Relaxed structures: amorphous SiO2/HfO2 with an oxide layer of 75% Nb and 25% P

Each slab has the added oxide between SiO2 below and HfO2 above. Learned potentials melted, quenched and relaxed it. DFT then relaxed only its middle, for up to 12 steps.

A slab (Hf24Nb6O116P2Si24), relaxed in r2SCAN:
172
Lattice="10.5 0 0 0 10.5 0 0 0 30" pbc="T T F"
O 8.393 4.509 5.184
O 8.244 7.063 5.174
O 7.973 9.884 5.259
O 0.347 5.81 5.395
O 7.394 2.097 5.527
O 5.726 4.216 5.659
O 3.001 4.612 5.688
Si 9.213 5.822 5.71
O 9.852 1.128 5.862
Si 8.248 0.815 6.035
Si 7.237 3.66 5.963
Si 8.273 8.459 6.016
O 0.649 3.451 6.106
Si 1.443 4.853 6.199
O 4.195 2.248 6.295
Si 4.308 3.884 6.383
O 9.821 8.393 6.452
Si 0.405 1.994 6.743
O 1.873 1.411 6.993
O 9.158 5.789 7.337
O 1.326 9.439 7.262
Si 3.43 1.327 7.383
O 7.431 8.527 7.431
O 3.8 10.243 7.488
O 7.784 0.582 7.589
O 7.485 3.846 7.576
O 1.698 5.361 7.729
Si 0.031 8.687 7.855
O 4.382 4.26 7.986
O 3.086 7.684 8.05
O 10.147 2.132 8.138
Si 2.68 9.255 8.11
Si 8.338 4.94 8.434
Si 7.905 9.722 8.47
Si 1.965 6.646 8.668
O 0.535 7.417 8.725
O 9.495 9.501 8.799
O 3.798 1.893 8.855
Si 4.294 3.36 9.32
O 7.807 6.264 9.332
Si 9.325 2.468 9.482
O 9.192 4.087 9.493
O 7.791 1.856 9.625
O 7.089 9.063 9.73
O 2.557 9.549 9.753
O 5.751 3.501 10.047
O 3.06 3.79 10.226
O 2.237 6.233 10.185
Si 7.466 7.528 10.328
Si 6.702 2.372 10.73
O 10.021 1.969 10.855
O 5.603 1.299 11.226
Si 2.695 5.033 11.169
O 6.265 6.889 11.172
Si 2.971 9.226 11.305
O 8.58 8.04 11.434
O 4.066 8.067 11.433
O 4.086 5.486 11.851
O 7.704 2.769 11.96
Si 4.916 6.84 12.018
O 8.416 0.262 12.09
O 3.607 10.464 12.116
Si 9.026 1.779 12.16
O 1.697 8.787 12.222
O 1.625 4.574 12.261
Si 4.556 1.206 12.462
Si 8.512 9.212 12.572
O 3.55 2.416 12.771
O 9.911 2.225 13.434
O 9.851 9.215 13.442
O 5.304 6.84 13.597
O 7.304 8.848 13.612
Hf 1.992 3.21 13.702
O 5.561 0.98 13.76
Nb 1.011 8.524 13.976
O 0.068 6.901 14.356
O 7.59 2.156 14.739
O 0.408 4.259 14.727
O 2.464 7.371 14.651
O 2.93 4.599 14.843
Nb 6.364 7.767 14.838
P 6.095 1.871 14.942
O 1.607 1.753 15.043
O 5.187 3.103 14.955
Nb 9.357 3.133 15.2
Nb 1.434 5.903 15.268
O 8.388 4.604 15.54
O 1.082 9.705 15.467
O 5.284 8.865 15.73
Si 1.83 0.535 16.049
O 7.436 6.916 16.054
O 5.971 1.082 16.217
O 3.346 0.193 16.308
Hf 4.277 4.191 16.468
O 4.775 6.086 16.584
O 9.938 2.77 16.89
O 1.082 6.22 17.012
O 6.305 3.797 17.156
O 2.52 3.561 17.27
Hf 7.711 5.33 17.333
Hf 4.95 10.139 17.284
O 1.197 0.831 17.585
O 6.909 9.766 17.852
O 9.251 0.019 18.108
Hf 1.025 2.848 18.348
O 9.478 5.448 18.27
O 1.651 8.365 18.441
Hf 4.886 6.635 18.513
O 4.754 1.235 18.618
O 4.394 8.566 18.556
O 4.548 4.485 18.697
O 6.915 6.763 18.743
P 7.86 0.001 18.775
Nb 0.498 9.825 18.811
O 9.823 8.107 18.923
Hf 6.032 2.895 18.966
O 2.809 6.354 18.985
Nb 0.712 6.638 18.978
O 7.452 1.437 19.078
O 7.464 4.211 19.368
O 1.062 4.753 19.549
O 2.299 10.226 19.824
O 10.193 2.64 19.948
O 2.41 2.654 19.869
Hf 9.256 4.327 20.097
O 7.859 9.69 20.099
Hf 3.139 4.615 20.174
Hf 8.124 7.664 20.17
Hf 3.686 1.079 20.312
Hf 3.17 8.332 20.297
O 10.439 10.259 20.466
O 4.516 6.556 20.626
O 4.827 2.934 20.66
O 9.616 6.258 20.675
O 1.398 7.273 20.846
O 4.575 9.88 20.976
O 6.894 7.272 21.713
O 9.143 8.307 21.968
O 8.682 4.162 22.069
O 3.476 4.678 22.259
Hf 9.901 10.208 22.334
O 3.493 1.299 22.419
O 6.106 1.297 22.368
O 8.813 1.401 22.397
O 6.004 4.744 22.378
O 3.543 8.148 22.384
O 0.722 4.771 22.602
Hf 0.052 6.767 22.585
Hf 4.983 3.025 22.755
Hf 5.089 6.558 22.785
O 0.793 1.112 22.927
Hf 10.151 2.969 22.862
O 0.815 8.716 23.132
Hf 4.89 10.237 23.098
Hf 7.664 7.98 23.456
O 5.689 8.506 23.587
Hf 7.575 4.671 23.78
O 8.968 6.404 23.793
Hf 7.443 1.358 23.933
Hf 2.269 4.774 23.904
O 8.403 9.879 23.895
Hf 2.509 8.12 24.042
Hf 2.369 1.494 24.066
O 3.616 3.095 24.295
O 6.337 3.11 24.263
O 6.538 6.346 24.282
O 3.694 6.386 24.304
O 1.24 6.529 24.346
O 8.812 3.028 24.415
O 1.138 3.104 24.467
O 3.07 10.075 24.49
O 5.827 0.415 24.673

A slab (Hf24Nb6O116P2Si24), relaxed in r2SCAN:
172
Lattice="10.5 0 0 0 10.5 0 0 0 30" pbc="T T F"
O 4.413 2.258 5.271
O 3.94 5.146 5.321
O 2.058 3.404 5.46
O 4.41 7.723 5.575
O 2.868 0.084 5.732
O 1.858 6.798 5.73
O 5.436 10.142 5.662
Si 3.628 3.621 5.805
O 9.622 7.086 5.779
O 7.02 7.79 5.937
Si 4.308 0.776 6.019
O 0.536 1.276 5.968
Si 3.434 6.524 6.057
O 0.703 9.109 6.149
Si 5.616 8.594 6.226
O 10.113 3.799 6.3
Si 0.883 2.815 6.389
O 7.891 5.193 6.41
Si 0.564 7.515 6.407
Si 8.194 6.815 6.53
Si 1.424 10.497 6.468
O 8.135 2.381 7.122
Si 8.693 3.921 7.074
O 3.928 3.719 7.394
O 4.317 1.161 7.611
O 3.536 6.479 7.667
O 5.439 8.671 7.843
O 1.507 2.741 7.905
O 0.491 7.145 8.003
O 1.609 0.13 8.09
O 6.822 0.281 8.139
O 8.406 7.182 8.111
Si 4.563 2.6 8.348
Si 7.302 1.797 8.405
O 6.127 2.892 8.446
O 8.848 4.271 8.634
Si 1.221 1.483 8.892
Si 9.74 7.282 9.049
Si 6.03 9.64 8.993
O 10.169 1.824 9.194
Si 3.982 6.263 9.165
O 5.571 5.9 9.438
Si 9.213 3.016 9.722
O 4.008 2.583 9.833
O 9.689 8.729 9.804
O 7.906 2.072 9.878
O 3.105 5.114 9.918
O 3.664 7.603 10.028
O 7.14 8.993 10.001
O 4.935 10.203 10.061
O 9.912 6.2 10.211
O 1.821 1.434 10.377
Si 8.493 9.043 10.867
Si 6.042 5.74 11.013
Si 3.078 2.15 11.068
O 9.634 3.763 11.079
O 7.586 5.397 11.234
Si 9.201 5.31 11.346
Si 3.446 4.845 11.496
O 5.061 4.596 11.649
Si 3.98 7.525 11.628
O 8.817 10.492 11.629
Si 4.654 10.258 11.682
O 5.565 7.114 11.77
O 2.685 3.486 11.923
O 3.83 1.109 12.004
O 8.54 7.979 12.077
O 3.727 9 12.179
O 3.113 6.268 12.257
O 5.996 10.261 12.556
O 9.801 5.754 12.791
P 9.286 0.057 13.118
O 9.907 1.442 13.364
O 10.277 9.413 13.378
Nb 9.659 7.457 13.646
O 8.159 10.429 14.129
Hf 6.114 0.155 14.478
O 4.165 0.134 14.614
O 6.216 2.216 14.609
O 1.579 1.034 14.681
O 8.32 7.216 14.832
O 0.597 7.408 14.89
Nb 10.437 1.861 15.274
Si 2.972 0.736 15.438
O 8.806 2.886 15.694
O 6.363 8.995 15.665
O 3.418 2.285 15.956
Nb 7.01 2.594 16.212
O 1.071 3.183 16.185
O 10.058 0.667 16.529
Nb 7.533 7.925 16.527
Nb 0.771 7.372 16.832
O 2.709 10.397 16.768
O 6.689 0.878 16.859
P 2.461 3.074 16.881
O 9.49 8.509 16.871
O 6.56 6.512 17.042
O 2.506 6.899 17.015
O 3.006 4.442 17.114
O 10.201 5.826 17.114
O 6.346 3.871 17.369
O 2.286 2.299 18.194
O 1.061 8.971 18.204
O 7.592 8.947 18.32
Hf 9.76 10.029 18.267
Hf 2.83 0.141 18.695
O 4.586 6.731 18.746
O 4.561 9.387 18.666
O 4.653 1.363 18.774
Hf 6.14 5.383 18.801
Hf 2.824 5.699 18.754
Hf 6.225 0.001 18.902
O 1.002 6.722 18.945
O 8.2 0.971 18.985
O 8.065 6.19 19.031
O 0.768 0.682 19.134
Hf 9.953 5.383 19.067
O 9.267 3.489 19.271
O 4.271 4.371 19.487
O 1.257 4.331 19.568
Hf 1.042 2.423 20.128
O 6.671 3.706 20.074
O 9.655 9.048 20.105
Nb 8.114 2.373 20.261
Hf 4.734 2.657 20.267
Hf 7.949 7.841 20.267
Hf 4.525 8.071 20.261
Hf 1.044 8.162 20.311
O 2.713 9.295 20.351
O 6.347 9.155 20.492
O 6.351 1.31 20.716
O 2.849 1.67 20.688
O 6.223 6.605 20.726
O 2.817 6.729 20.707
O 9.816 6.584 20.799
O 9.798 1.642 20.909
O 1.054 2.591 22.397
O 4.556 2.589 22.395
O 8.056 2.589 22.395
O 1.055 7.842 22.405
O 4.554 7.84 22.399
O 8.06 7.838 22.402
O 1.057 0.064 22.594
O 4.558 0.063 22.592
O 8.061 0.062 22.595
O 1.057 5.316 22.597
O 4.556 5.315 22.596
O 8.059 5.314 22.595
Hf 2.808 1.178 22.88
Hf 6.31 1.177 22.879
Hf 9.809 1.178 22.881
Hf 2.807 6.43 22.888
Hf 6.308 6.427 22.886
Hf 9.807 6.43 22.889
Hf 1.056 3.842 23.983
Hf 4.556 3.84 23.981
Hf 8.057 3.84 23.981
Hf 1.057 9.094 23.987
Hf 4.558 9.093 23.983
Hf 8.059 9.092 23.985
O 6.307 2.548 24.349
O 2.809 2.547 24.351
O 9.804 2.546 24.354
O 2.806 4.988 24.411
O 6.307 4.988 24.409
O 9.807 4.987 24.411
O 2.813 7.798 24.359
O 6.305 7.799 24.354
O 9.805 7.797 24.363
O 2.807 10.24 24.407
O 6.309 10.24 24.406
O 9.81 10.239 24.41

A slab (Hf24Nb6O116P2Si24), relaxed in r2SCAN:
172
Lattice="10.5 0 0 0 10.5 0 0 0 30" pbc="T T F"
O 0.461 9.756 5.202
O 0.655 1.933 5.307
O 9.621 7.134 5.397
O 3.019 0.403 5.634
O 9.746 4.379 5.701
Si 1.363 0.512 5.811
Si 9.87 8.713 5.895
O 8.379 9.39 5.885
Si 10.28 2.947 6.292
Si 9.252 5.818 6.345
O 5.738 10.232 6.314
Si 4.124 10.233 6.692
O 8.962 2.128 6.83
O 7.651 5.815 6.75
O 4.944 6.432 6.828
O 3.642 8.702 6.752
Si 7.14 9.61 6.942
O 2.16 6.698 7.291
O 0.056 8.493 7.348
O 1.25 0.537 7.427
Si 6.43 6.566 7.543
Si 3.674 7.267 7.463
O 0.745 3.134 7.607
O 6.796 8.162 7.606
O 10.139 5.967 7.701
Si 0.728 7.141 7.943
O 7.773 0.113 8.056
O 4.055 0.388 8.185
Si 8.644 1.46 8.282
Si 0.999 1.764 8.464
O 10.04 1.347 9.097
O 7.714 2.544 9.066
O 6.143 5.999 9.064
O 3.961 7.389 9.058
Si 3.692 1.091 9.569
O 2.135 1.609 9.584
O 4.476 2.521 9.623
O 0.834 7.474 9.601
Si 5.013 6.635 10.034
Si 7.435 2.557 10.643
O 4.034 10.396 10.643
O 4.374 5.27 10.684
Si 4.635 3.645 10.817
O 5.613 7.96 10.825
O 7.165 0.995 11.09
O 6.222 3.515 11.083
Si 0.445 7.761 11.17
O 9.319 7.63 11.339
O 8.76 2.97 11.502
Si 4.593 9.088 11.482
O 9.694 0.385 11.769
O 3.576 3.118 11.899
O 3.446 8.021 11.922
O 0.986 9.177 11.941
Si 8.139 0.363 12.215
O 1.129 6.75 12.265
O 1.64 1.31 12.487
O 7.687 9.348 12.484
Si 0.544 0.128 12.623
Si 8.343 7.891 12.618
O 5.196 9.758 12.831
O 7.291 6.701 12.976
Si 2.803 2.324 13.081
Si 8.597 2.957 13.13
O 7.467 4.081 13.289
O 8.131 1.387 13.523
Nb 2.393 7.607 13.48
O 3.903 1.375 13.78
O 9.879 3.311 14.007
Si 7.379 5.471 14.047
O 9.25 7.991 13.955
Si 4.251 10.335 14.018
O 2.309 3.439 14.104
O 2.952 9.391 14.062
O 0.089 0.07 14.22
O 3.096 6.162 14.399
O 1.123 7.97 14.95
O 6.067 5.353 15.002
O 8.7 5.6 14.992
O 0.668 5.46 15.335
Nb 10.093 7.045 15.337
O 6.613 2.865 15.495
O 5.018 10.276 15.454
Nb 2.594 4.669 15.633
Nb 9.399 0.394 15.696
O 7.868 9.794 15.74
Nb 10.034 3.83 15.925
O 4.34 3.899 15.925
P 5.884 4.054 15.936
O 9.129 2.12 16.235
O 1.206 3.325 16.413
O 4.076 8.245 16.665
P 4.486 9.641 16.791
O 9.345 7.676 16.932
O 6.341 4.525 17.331
O 2.669 5.466 17.297
O 6.565 7.189 17.349
Nb 7.639 8.574 17.259
O 10.034 10.375 17.338
O 3.409 0.094 17.367
O 9.422 4.699 17.487
O 5.817 9.851 17.7
Hf 6.11 5.6 18.956
O 8.045 9.211 18.975
Hf 2.793 0.552 19.235
O 0.971 1.621 19.155
O 4.642 1.658 19.227
O 1.129 4.331 19.229
O 4.417 4.393 19.176
Hf 9.916 5.476 19.249
O 0.927 6.857 19.166
O 4.536 6.88 19.195
O 8.003 1.27 19.337
Hf 2.77 5.557 19.346
O 8.048 6.398 19.359
Hf 9.923 0.231 19.457
Hf 6.138 0.259 19.586
O 1.343 9.672 19.674
O 4.133 9.76 20.013
O 6.557 4.004 20.35
O 9.573 3.973 20.574
Hf 1.065 2.956 20.705
Hf 4.563 3.048 20.68
Hf 8.03 7.92 20.734
Hf 8.019 2.709 20.778
Hf 4.663 8.028 20.795
Hf 0.895 8.05 20.75
O 9.666 9.236 20.827
O 6.414 9.238 20.878
O 2.799 4.147 21.016
O 2.77 1.594 21.114
O 2.762 7.054 21.131
O 9.852 1.49 21.196
O 6.271 6.738 21.214
O 9.809 6.727 21.217
O 6.234 1.555 21.256
O 1.034 2.698 22.87
O 4.531 2.699 22.867
O 8.033 2.7 22.868
O 4.535 7.949 22.866
O 1.037 7.951 22.864
O 8.037 7.951 22.865
O 1.034 0.171 23.064
O 4.534 0.172 23.061
O 8.036 0.174 23.062
O 1.031 5.423 23.064
O 4.535 5.423 23.063
O 8.032 5.422 23.062
Hf 6.285 1.287 23.35
Hf 2.783 6.536 23.348
Hf 6.284 6.538 23.349
Hf 2.783 1.286 23.352
Hf 9.786 1.288 23.353
Hf 9.781 6.536 23.35
Hf 4.534 9.2 24.45
Hf 8.035 9.201 24.45
Hf 4.533 3.95 24.452
Hf 1.032 3.95 24.454
Hf 8.031 3.95 24.452
Hf 1.034 9.198 24.451
O 2.784 2.655 24.825
O 6.283 2.654 24.822
O 9.785 2.655 24.825
O 2.783 7.905 24.819
O 6.286 7.906 24.82
O 9.784 7.905 24.821
O 2.783 5.096 24.875
O 6.283 5.096 24.877
O 9.78 5.096 24.878
O 2.784 10.346 24.878
O 6.283 10.346 24.874
O 9.783 10.347 24.879

A slab (Hf24Nb6O116P2Si24), relaxed in r2SCAN:
172
Lattice="10.5 0 0 0 10.5 0 0 0 30" pbc="T T F"
O 3.448 8.718 5.202
O 6.03 9.548 5.331
O 0.634 7.739 5.356
O 8.596 8.468 5.69
O 4.009 0.845 5.798
Si 2.166 7.961 5.927
Si 4.506 9.771 5.913
O 7.993 0.663 5.963
O 9.42 3.087 6.081
Si 7.485 9.611 6.104
O 9.349 5.873 6.173
O 2.666 6.396 6.154
Si 9.773 7.464 6.246
O 10.472 0.589 6.347
O 3.148 3.468 6.265
Si 9.185 1.55 6.641
Si 3.411 1.947 6.86
Si 9.834 4.478 6.887
Si 2.521 4.906 6.862
O 0.948 4.583 7.036
O 1.863 9.152 7.042
Si 1.078 0.036 7.403
O 2.069 1.305 7.519
O 4.611 9.432 7.511
O 7.209 9.273 7.667
O 10.144 7.732 7.823
O 8.902 1.745 8.241
O 4.399 2.02 8.158
O 3.348 5.159 8.219
O 9.188 4.302 8.375
Si 5.838 8.989 8.465
O 0.243 10.16 8.743
O 5.655 7.423 8.854
Si 8.389 2.976 9.138
O 6.725 2.629 9.157
Si 10.311 8.645 9.184
Si 5.427 1.651 9.345
O 5.767 10.312 9.521
Si 3.219 5.129 9.862
O 8.904 8.279 9.897
O 3.047 3.575 10.337
O 1.85 5.881 10.356
O 0.932 8.678 10.371
O 4.547 5.856 10.536
Si 5.628 7.092 10.477
O 4.676 1.377 10.727
O 8.812 2.839 10.676
O 1.456 1.301 10.83
O 3.098 9.849 10.797
Si 4.683 10.17 11.029
O 7.14 6.752 11.067
O 5.199 8.517 11.087
Si 1.537 10.121 11.057
O 9.787 6.103 11.238
Si 8.684 7.326 11.207
Si 2.056 2.743 11.372
Si 0.782 5.489 11.545
O 0.859 3.856 11.652
O 8.948 0.463 11.864
Si 8.42 2.011 12.053
O 6.805 2.032 12.35
O 8.969 8.342 12.454
O 0.75 9.93 12.491
O 2.863 2.456 12.741
O 4.908 10.341 12.652
Si 9.636 9.811 12.779
O 1.313 6.157 12.947
O 3.06 8.35 13.261
O 8.751 2.666 13.471
Si 6.962 2.631 13.927
Si 3.689 2.355 14.124
O 5.214 2.752 14.101
Nb 4.136 9.623 14.159
O 7.131 4.295 14.344
Nb 1.934 7.241 14.376
O 9.392 10.073 14.368
O 3.474 0.818 14.715
O 5.755 8.882 14.734
O 0.461 8.029 14.915
O 2.821 3.345 15.136
O 7.21 1.777 15.322
O 5.56 6.005 15.354
O 2.607 5.808 15.521
P 6.773 5.088 15.589
O 3.076 8.653 15.74
O 7.842 6.164 15.913
Nb 6.539 7.747 16.036
Nb 9.822 9.582 16.14
P 2.715 4.428 16.231
O 1.067 10.349 16.265
O 8.027 8.774 16.448
O 9.348 3.744 16.752
O 6.592 4.131 16.81
Hf 7.989 2.392 17.006
O 1.46 4.215 17.027
O 3.958 4.37 17.094
O 9.234 0.631 17.195
Nb 2.604 9.761 17.262
O 5.407 7.874 17.396
O 10.405 8.109 17.405
O 3.925 0.49 17.572
Hf 10.392 4.157 18.341
O 6.452 2.346 18.66
Hf 5.205 4.262 18.709
O 3.162 8.542 18.669
O 9.014 5.876 18.786
O 1.309 10.092 18.78
O 9.001 2.558 18.936
O 0.969 2.427 18.968
O 0.948 6.011 18.968
O 6.315 5.98 18.954
Nb 10.034 7.455 19.123
Hf 10.111 0.771 19.241
O 9.222 9.369 19.235
O 6.021 9.553 19.248
Hf 5.042 0.895 19.307
Hf 4.954 7.558 19.41
O 3.987 2.803 19.535
O 3.888 5.678 19.473
O 3.477 0.521 20.499
Hf 2.251 2.356 20.482
Hf 7.644 5.817 20.502
Hf 2.248 6.092 20.5
Hf 2.289 9.401 20.487
Hf 7.611 9.436 20.522
Hf 7.656 2.572 20.55
O 8.706 7.57 20.648
O 8.678 0.76 20.705
O 6.176 4.143 20.795
O 8.776 4.22 20.846
O 0.872 7.796 20.762
O 1.506 4.221 20.93
O 3.498 7.78 20.928
O 0.927 0.707 20.982
O 6.193 0.901 20.995
O 6.242 7.676 20.99
O 2.11 2.482 22.621
O 7.36 2.472 22.622
O 2.112 5.971 22.616
O 7.362 5.974 22.619
O 2.112 9.474 22.62
O 7.363 9.468 22.621
O 4.835 2.472 22.815
O 10.083 2.477 22.812
O 4.837 5.972 22.812
O 10.086 5.974 22.809
O 4.836 9.471 22.812
O 10.088 9.477 22.814
Hf 0.7 0.727 23.105
Hf 5.951 0.721 23.105
Hf 0.703 4.226 23.102
Hf 5.951 4.223 23.104
Hf 0.703 7.723 23.1
Hf 5.955 7.721 23.105
Hf 3.366 2.473 24.203
Hf 8.617 2.474 24.205
Hf 3.367 5.971 24.2
Hf 8.62 5.972 24.202
Hf 3.368 9.47 24.202
Hf 8.618 9.472 24.203
O 2.074 0.729 24.574
O 4.514 0.72 24.628
O 7.323 0.722 24.575
O 9.764 0.725 24.63
O 2.075 4.229 24.578
O 4.517 4.222 24.628
O 7.326 4.226 24.575
O 9.767 4.224 24.628
O 2.076 7.723 24.572
O 4.516 7.721 24.628
O 7.327 7.723 24.578
O 9.768 7.722 24.624

A slab (Hf24Nb6O116P2Si24), relaxed in r2SCAN:
172
Lattice="10.5 0 0 0 10.5 0 0 0 30" pbc="T T F"
O 6.463 9.793 5.3
O 0.962 0.732 5.353
O 8.982 10.395 5.361
O 8.366 7.775 5.538
O 3.79 0.089 5.582
O 9.45 2.54 5.602
O 7.145 3.904 5.681
O 9.337 5.275 5.911
Si 7.912 9.303 5.879
Si 9.97 1.032 5.961
O 4.889 5.607 5.984
O 4.597 8.189 6.028
Si 5.062 9.721 6.138
Si 2.286 0.317 6.218
O 4.737 3.018 6.224
Si 8.681 3.822 6.249
Si 5.747 4.28 6.415
Si 9.066 6.73 6.593
Si 4.341 6.861 6.889
O 0.046 7.358 6.923
O 1.889 9.407 6.929
O 2.49 1.681 7.091
O 2.732 6.909 7.234
Si 3.699 2.698 7.414
Si 1.471 7.931 7.487
O 7.829 9.237 7.513
O 9.979 0.842 7.577
O 5.452 10.163 7.677
O 8.748 3.639 7.868
O 8.011 6.479 7.852
O 3.157 4.156 7.954
O 6.177 4.528 7.966
O 5.326 6.929 8.198
O 4.516 2.015 8.633
O 0.675 4.201 8.593
Si 6.609 5.971 8.573
Si 6.807 9.943 8.567
O 7.63 0.794 8.988
Si 9.28 0.851 9.049
O 1.146 8.188 9.091
Si 9.677 3.782 9.185
Si 2.148 4.196 9.213
O 9.722 2.242 9.78
O 9.766 9.987 9.787
O 6.582 9.048 9.862
Si 3.958 2.085 10.127
O 2.504 2.826 10.103
O 2.508 5.49 10.106
O 6.944 5.946 10.124
O 9.201 4.876 10.234
Si 0.023 8.606 10.214
O 9.532 7.354 10.484
O 3.957 0.535 10.759
Si 8.354 6.251 10.969
O 4.92 2.895 11.136
Si 6.779 8.871 11.452
Si 2.643 5.935 11.644
O 0.746 9.046 11.633
O 2.755 7.515 11.824
O 7.488 7.543 11.861
O 5.145 9.065 11.915
P 4.338 10.346 12.106
O 7.417 10.186 12.151
O 4.045 5.367 12.279
O 7.58 2.289 12.362
O 8.361 5.379 12.446
O 1.406 5.301 12.468
Si 1.936 8.65 12.632
Nb 4.471 3.647 12.814
O 3.022 9.966 12.776
O 5.192 0.864 12.926
Si 6.967 0.949 13.034
O 10.275 3.299 13.02
O 2.633 3.148 13.315
Nb 8.416 3.771 13.298
Si 1.205 3.983 13.406
O 5.949 3.83 13.741
O 1.601 8.234 14.123
O 7.316 1.01 14.561
O 1.048 4.455 14.937
O 8.466 4.134 15.071
O 8.529 9.382 15.644
O 10.07 7.3 15.924
Nb 1.328 7.74 16.019
O 3.515 4.142 16.31
O 3.664 7.793 16.254
Nb 7.898 0.501 16.401
O 6.208 8.088 16.538
O 6.201 3.68 16.728
Nb 1.591 4.118 16.716
O 8.807 2.115 16.826
O 1.221 9.203 17.031
O 6.272 1.006 17.08
O 1.261 2.39 17.078
Nb 8.406 4.054 17.121
Si 4.862 4.443 17.12
O 1.633 6.111 17.082
P 4.883 7.62 17.105
Hf 8.422 7.931 17.081
O 7.88 5.871 17.301
O 5.078 6.05 17.443
O 10.179 4.458 17.677
O 8.033 9.763 17.986
O 4.755 8.196 18.568
O 4.705 3.932 18.695
O 9.974 7.683 18.675
O 10.286 0.54 18.848
Hf 6.054 2.214 18.768
O 7.557 3.772 18.876
O 1.948 4.137 18.873
O 4.946 0.509 19.033
O 2.284 0.594 18.966
O 7.281 7.61 19.038
O 2.167 7.658 19.055
Hf 1.071 2.164 19.195
Hf 1.054 6.019 19.223
Hf 1.125 9.427 19.155
Hf 6.731 5.668 19.383
Hf 6.464 9.583 19.369
O 7.378 1.11 19.705
Hf 3.661 0.618 20.518
Hf 9.126 0.557 20.489
Hf 3.616 4.09 20.495
Hf 8.933 7.592 20.504
Hf 3.682 7.669 20.455
O 2.628 5.855 20.634
O 2.545 2.392 20.665
O 5.148 5.89 20.662
O 2.588 9.38 20.728
O 10.337 2.215 20.802
O 5.128 2.488 20.764
O 7.924 5.884 20.781
O 10.499 6.193 20.84
O 10.405 9.346 20.843
O 7.87 9.37 20.785
O 5.128 9.274 20.925
O 9.254 0.644 22.55
O 9.254 4.14 22.55
O 9.256 7.638 22.547
O 4.001 0.638 22.564
O 4.001 4.128 22.571
O 4.004 7.626 22.563
O 6.524 0.64 22.747
O 6.527 7.636 22.744
O 1.278 0.64 22.759
O 1.279 4.138 22.762
O 6.526 4.138 22.753
O 1.282 7.64 22.754
Hf 0.163 2.39 23.042
Hf 5.406 2.388 23.049
Hf 0.165 5.89 23.038
Hf 5.409 5.886 23.049
Hf 0.166 9.39 23.039
Hf 5.411 9.386 23.041
Hf 7.995 0.64 24.132
Hf 7.998 4.14 24.135
Hf 2.746 7.635 24.148
Hf 7.997 7.639 24.13
Hf 2.746 0.636 24.15
Hf 2.744 4.135 24.155
O 4.037 2.38 24.528
O 9.285 2.393 24.507
O 4.037 5.884 24.523
O 9.286 5.894 24.502
O 4.038 9.381 24.512
O 9.285 9.39 24.5
O 1.594 2.387 24.579
O 6.846 2.39 24.569
O 1.594 5.89 24.575
O 6.846 5.893 24.569
O 1.595 9.387 24.576
O 6.846 9.39 24.562
